Relaxed point defects in TbAl2 (Fd-3m)

Each is one defect in a periodic cell, named by the atoms that it adds and removes. Nearby atoms may have rearranged, and its site needn't be the most stable one. Unless it was free, the lattice is the bulk crystal's, which may come from another functional.

One interstitial H atom (Al8HTb4), relaxed in r2SCAN with the lattice free:
13
Lattice="3.9322 -3.9381 0.0164 7.8759 0.0118 0.0106 7.8747 -7.8984 7.9168" pbc="T T T"
Al 9.859 -2.046 0.042
Tb 4.914 -3.008 0.96
Al 9.815 -3.99 1.984
Al 7.852 -2.022 1.981
Tb 6.854 -4.972 2.952
Al 9.815 -5.94 3.93
Al 11.79 -3.974 3.947
Tb 12.776 -6.953 4.907
Al 9.859 -7.871 5.861
Al 7.822 -5.935 5.898
Tb 14.71 -8.908 6.91
H 8.881 -8.498 7.319
Al 11.797 -7.923 7.891
